Relaxed crystal structures

MnSn4 (I4/mmm), relaxed in r2SCAN:
{"group": "I4/mmm", "cell": {"a": 4.478, "c": 12.717}, "sites": [["Mn", "2a", 0, 0, 0], ["Sn", "8g", 0, 0.5, 0.1342]]}

LuMnSn2 (P21/m), relaxed in r2SCAN:
{"group": "P2_1/m", "cell": {"a": 4.486, "b": 4.214, "c": 9.859, "beta": 92.41}, "sites": [["Lu", "2e", 0.2449, 0.25, 0.2402], ["Mn", "2e", 0.2449, 0.25, 0.6712], ["Sn", "2e", 0.2798, 0.25, 0.9336], ["Sn", "2e", 0.7404, 0.25, 0.5066]]}
